Relaxed surfaces of CaYO4 (Cm)

Miller indices refer to the conventional cell with roughly a = 6.8 Å, b = 3.8 Å, c = 6.7 Å, beta = 95.6°. A slab's termination, or an adsorbate's site, needn't be the most stable one. Unless it was free, the lattice is the bulk crystal's, which may come from another functional.

A (11-2) slab (10 Ca, 40 O and 10 Y atoms), relaxed in r2SCAN+rVV10 with the first 24 atoms held:
60
Lattice="7.7178 0 0 3.5505 8.9963 0 0 0 27.2573" pbc="T T F"
Ca 4.174 4.434 12.088
Ca 8.033 4.434 12.088
O 1.943 2.33 12.39
O 5.802 2.33 12.39
O 2.247 5.538 12.497
O 6.106 5.538 12.497
O 6.267 8.443 12.782
O 10.126 8.443 12.782
O 3.047 2.422 13.127
O 6.906 2.422 13.127
Y 0.785 0.325 13.398
Y 4.644 0.325 13.398
Ca 6.266 6.647 14.458
Ca 10.125 6.647 14.458
O 4.035 4.543 14.76
O 7.894 4.543 14.76
O 4.339 7.751 14.867
O 8.198 7.751 14.867
O 0.95 1.66 15.152
O 4.809 1.66 15.152
O 5.139 4.635 15.497
O 8.998 4.635 15.497
Y 2.877 2.538 15.768
Y 6.736 2.538 15.768
O 5.148 6.83 7.498
O 9.007 6.83 7.496
O 2.15 3.913 8.218
O 6.009 3.913 8.218
O 6.137 7.061 8.235
O 9.996 7.06 8.234
Y 4.081 4.725 8.673
Y 7.94 4.725 8.673
Ca 2.157 2.235 9.823
Ca 6.016 2.235 9.823
O 3.641 0.122 10.043
O 7.5 0.122 10.043
O 4.076 3.233 10.215
O 7.935 3.233 10.215
O 4.155 6.189 10.354
O 8.014 6.189 10.354
O 0.968 0.169 10.649
O 4.827 0.169 10.649
Y 6.086 7.086 11.011
Y 9.945 7.086 11.011
Ca 4.503 8.862 16.852
Ca 8.364 8.864 16.851
O 6.185 6.937 17.303
O 10.044 6.936 17.293
O 2.888 1.083 17.396
O 6.747 1.083 17.397
O 3.032 4.013 17.398
O 6.892 4.014 17.398
Y 4.93 4.964 17.884
Y 8.791 4.965 17.883
O 3.519 6.933 17.995
O 7.381 6.936 17.998
Ca 3.014 2.548 19.134
Ca 6.874 2.549 19.134
O 4.953 3.568 19.461
O 8.813 3.569 19.461

A (11-1) slab (8 Ca, 32 O and 8 Y atoms), relaxed in r2SCAN+rVV10 with the first 24 atoms held:
48
Lattice="7.5758 0 0 2.4455 7.3201 0 0 0 25.9421" pbc="T T F"
O 3.052 1.845 10.617
O 4.274 5.505 10.617
O 7.678 2.014 11.198
O 8.901 5.674 11.198
Y 1.846 0.211 11.489
Y 3.068 3.871 11.489
Ca 5.184 1.131 11.607
Ca 6.406 4.791 11.607
O 8.176 3.012 11.924
O 9.398 6.672 11.924
O 4.935 3.251 12.358
O 6.158 6.911 12.358
O 1.252 0.583 13.585
O 2.474 4.243 13.585
O 5.878 0.753 14.165
O 7.101 4.413 14.165
Y 1.268 2.609 14.456
Y 2.491 6.269 14.456
Ca 4.606 3.53 14.574
Ca 5.829 7.19 14.574
O 6.376 1.75 14.891
O 7.598 5.41 14.891
O 3.135 1.99 15.325
O 4.358 5.65 15.325
O 4.949 3.114 7.782
O 6.173 6.774 7.783
O 1.819 3.191 8.215
O 3.043 6.847 8.2
Y 3.711 1.494 8.497
Y 4.933 5.154 8.496
Ca 6.934 2.461 8.71
Ca 8.158 6.12 8.711
O 1.08 0.592 8.833
O 2.304 4.253 8.85
O 5.574 0.87 9.451
O 6.796 4.53 9.451
O 8.166 2.985 16.499
O 9.389 6.645 16.5
Y 6.984 1.326 17.318
Y 8.207 4.986 17.319
Ca 2.697 2.289 17.606
Ca 3.922 5.95 17.606
O 6.583 6.784 17.736
O 5.367 3.122 17.765
O 4.619 0.688 17.911
O 5.846 4.349 17.935
O 1.155 0.771 18.231
O 2.378 4.431 18.231

A (100) slab (4 Ca, 16 O and 4 Y atoms, net moment 0.6 μB), relaxed in r2SCAN+rVV10 with the first 9 atoms held:
24
Lattice="3.6926 0 0 0 6.615 0 0 0 28.3901" pbc="T T F"
O 0 3.488 12.22
O 1.846 0.807 12.61
Y 1.846 5.284 12.841
Ca 0 1.461 13.734
O 0 5.635 14.004
O 1.846 3.288 14.387
O 1.846 3.857 15.589
O 0 1.177 15.979
Y 0 5.654 16.209
O 1.846 4.371 7.899
O 1.846 3.31 8.69
O 0 0.362 9.343
Y 0 4.916 9.466
Ca 1.846 1.092 10.33
O 1.846 5.224 10.661
O 0 2.934 11.013
Ca 1.846 1.878 17.016
O 1.846 6.032 17.358
O 0 3.645 17.897
O 0 4.32 19.1
O 1.846 1.615 19.243
Y 1.846 6.069 19.562
Ca 0 2.145 20.151
O 0 6.545 20.613

A (010) slab (10 Ca, 40 O and 10 Y atoms), relaxed in r2SCAN+rVV10 with the first 24 atoms held:
60
Lattice="6.615 0 0 0.7394 6.7366 0 0 0 31.9169" pbc="T T F"
O 1.809 0.643 13.189
O 2.379 1.845 13.189
Ca 6.967 3.358 13.189
O 4.526 3.628 13.189
O 6.683 5.603 13.189
Y 4.545 5.833 13.189
O 4.156 0.26 15.035
O 6.313 2.235 15.035
Y 4.175 2.465 15.035
O 2.178 4.011 15.035
O 2.748 5.213 15.035
Ca 7.337 6.727 15.035
O 1.809 0.643 16.882
O 2.379 1.845 16.882
Ca 6.967 3.358 16.882
O 4.526 3.628 16.882
O 6.683 5.603 16.882
Y 4.545 5.833 16.882
O 4.156 0.26 18.728
O 6.313 2.235 18.728
Y 4.175 2.465 18.728
O 2.178 4.011 18.728
O 2.748 5.213 18.728
Ca 7.337 6.727 18.728
O 2.957 4.407 6.861
O 6.375 2.42 7.605
Y 4.33 2.586 7.69
Ca 6.594 0.196 7.789
O 4.306 0.483 7.789
O 2.651 5.311 7.789
O 1.811 0.775 9.413
Y 4.535 5.932 9.435
O 2.396 1.968 9.524
Ca 0.391 3.454 9.515
O 4.566 3.686 9.518
O 6.716 5.677 9.489
O 4.155 0.277 11.342
O 6.329 2.255 11.322
Y 4.181 2.48 11.338
O 2.183 4.034 11.317
Ca 6.6 0.011 11.374
O 2.739 5.24 11.397
O 2.369 1.872 20.517
Ca 6.969 3.38 20.543
O 1.813 0.667 20.6
O 4.525 3.645 20.575
O 6.699 5.624 20.595
Y 4.551 5.849 20.579
Ca 0.021 0.087 22.402
O 4.196 0.318 22.399
O 6.346 2.31 22.428
O 2.766 5.337 22.393
Y 4.165 2.564 22.482
O 2.18 4.144 22.504
O 2.281 1.943 24.128
Ca 6.963 3.566 24.128
O 4.675 3.852 24.128
Y 4.699 5.955 24.226
O 6.744 5.789 24.312
O 2.586 1.039 25.057
